Relaxed structures: AgIn3As2S2

In AgIn3As2S2, every Ag atom was replaced by Li, Na, Cu or Au. Each began in the structure of AgIn3As2S2, and the atoms and the lattice relaxed within its symmetry.

AgIn3As2S2 (P-4m2), relaxed in LDA (VASP):
{"group": "P-4m2", "cell": {"a": 4.174, "c": 11.606}, "sites": [["Ag", "1a", 0, 0, 0], ["As", "2g", 0, 0.5, 0.3673], ["In", "1d", 0, 0, 0.5], ["In", "2f", 0.5, 0.5, 0.2355], ["S", "2g", 0, 0.5, 0.8843]]}

AgIn3As2S2 (P-4m2), relaxed in BEEF-vdW (VASP):
{"group": "P-4m2", "cell": {"a": 4.3, "c": 12.146}, "sites": [["Ag", "1a", 0, 0, 0], ["As", "2g", 0, 0.5, 0.3692], ["In", "1d", 0, 0, 0.5], ["In", "2f", 0.5, 0.5, 0.2393], ["S", "2g", 0, 0.5, 0.877]]}

AgIn3As2S2 (P-4m2), relaxed in vdW-DF-C09 (SIESTA):
{"group": "P-4m2", "cell": {"a": 4.248, "c": 11.821}, "sites": [["Ag", "1a", 0, 0, 0], ["As", "2g", 0, 0.5, 0.3677], ["In", "1d", 0, 0, 0.5], ["In", "2f", 0.5, 0.5, 0.2363], ["S", "2g", 0, 0.5, 0.8832]]}

LiIn3As2S2 (P-4m2), relaxed in BEEF-vdW (VASP):
{"group": "P-4m2", "cell": {"a": 4.27, "c": 11.686}, "sites": [["As", "2g", 0, 0.5, 0.3635], ["In", "1d", 0, 0, 0.5], ["In", "2f", 0.5, 0.5, 0.2276], ["Li", "1a", 0, 0, 0], ["S", "2g", 0, 0.5, 0.8941]]}

LiIn3As2S2 (P-4m2), relaxed in r2SCAN (VASP):
{"group": "P-4m2", "cell": {"a": 4.204, "c": 11.54}, "sites": [["As", "2g", 0, 0.5, 0.3647], ["In", "1d", 0, 0, 0.5], ["In", "2f", 0.5, 0.5, 0.23], ["Li", "1a", 0, 0, 0], ["S", "2g", 0, 0.5, 0.8911]]}

NaIn3As2S2 (P-4m2), relaxed in BEEF-vdW (VASP):
{"group": "P-4m2", "cell": {"a": 4.288, "c": 12.673}, "sites": [["As", "2g", 0, 0.5, 0.3747], ["In", "1d", 0, 0, 0.5], ["In", "2f", 0.5, 0.5, 0.2498], ["Na", "1a", 0, 0, 0], ["S", "2g", 0, 0.5, 0.862]]}

NaIn3As2S2 (P-4m2), relaxed in r2SCAN (VASP):
{"group": "P-4m2", "cell": {"a": 4.213, "c": 12.521}, "sites": [["As", "2g", 0, 0.5, 0.3755], ["In", "1d", 0, 0, 0.5], ["In", "2f", 0.5, 0.5, 0.2517], ["Na", "1a", 0, 0, 0], ["S", "2g", 0, 0.5, 0.8599]]}

CuIn3As2S2 (P-4m2), relaxed in BEEF-vdW (VASP):
{"group": "P-4m2", "cell": {"a": 4.249, "c": 11.587}, "sites": [["As", "2g", 0, 0.5, 0.3612], ["Cu", "1a", 0, 0, 0], ["In", "1d", 0, 0, 0.5], ["In", "2f", 0.5, 0.5, 0.2234], ["S", "2g", 0, 0.5, 0.9026]]}

AuIn3As2S2 (P-4m2), unstable to distortion according to a learned potential, relaxed in LDA (VASP):
{"group": "P-4m2", "cell": {"a": 4.188, "c": 11.5}, "sites": [["As", "2g", 0, 0.5, 0.3664], ["Au", "1a", 0, 0, 0], ["In", "1d", 0, 0, 0.5], ["In", "2f", 0.5, 0.5, 0.2341], ["S", "2g", 0, 0.5, 0.8875]]}

AuIn3As2S2 (P-4m2), unstable to distortion according to a learned potential, relaxed in BEEF-vdW (VASP):
{"group": "P-4m2", "cell": {"a": 4.315, "c": 11.96}, "sites": [["As", "2g", 0, 0.5, 0.3674], ["Au", "1a", 0, 0, 0], ["In", "1d", 0, 0, 0.5], ["In", "2f", 0.5, 0.5, 0.2362], ["S", "2g", 0, 0.5, 0.8825]]}

AuIn3As2S2 (P-4m2), unstable to distortion according to a learned potential, relaxed in r2SCAN (VASP):
{"group": "P-4m2", "cell": {"a": 4.239, "c": 11.697}, "sites": [["As", "2g", 0, 0.5, 0.3671], ["Au", "1a", 0, 0, 0], ["In", "1d", 0, 0, 0.5], ["In", "2f", 0.5, 0.5, 0.2356], ["S", "2g", 0, 0.5, 0.884]]}

AuIn3As2S2 (P-4m2), unstable to distortion according to a learned potential, relaxed in vdW-DF-C09 (SIESTA):
{"group": "P-4m2", "cell": {"a": 4.264, "c": 11.677}, "sites": [["As", "2g", 0, 0.5, 0.3665], ["Au", "1a", 0, 0, 0], ["In", "1d", 0, 0, 0.5], ["In", "2f", 0.5, 0.5, 0.2343], ["S", "2g", 0, 0.5, 0.8868]]}

AuIn3As2S2 (P-4m2), held on the lattice of AgIn3As2S2, relaxed in PBEsol (GPAW):
{"group": "P-4m2", "cell": {"a": 4.203, "c": 11.735}, "sites": [["As", "2g", 0, 0.5, 0.3672], ["Au", "1a", 0, 0, 0], ["In", "1d", 0, 0, 0.5], ["In", "2f", 0.5, 0.5, 0.2354], ["S", "2g", 0, 0.5, 0.8852]]}

AuIn3As2S2 (P-4m2), held on the lattice of AgIn3As2S2, relaxed in BEEF-vdW (VASP):
{"group": "P-4m2", "cell": {"a": 4.3, "c": 12.146}, "sites": [["As", "2g", 0, 0.5, 0.3679], ["Au", "1a", 0, 0, 0], ["In", "1d", 0, 0, 0.5], ["In", "2f", 0.5, 0.5, 0.2369], ["S", "2g", 0, 0.5, 0.8817]]}

AuIn3As2S2 (P-4m2), held on the lattice of AgIn3As2S2, relaxed in r2SCAN (VASP):
{"group": "P-4m2", "cell": {"a": 4.224, "c": 11.889}, "sites": [["As", "2g", 0, 0.5, 0.3675], ["Au", "1a", 0, 0, 0], ["In", "1d", 0, 0, 0.5], ["In", "2f", 0.5, 0.5, 0.2363], ["S", "2g", 0, 0.5, 0.8832]]}
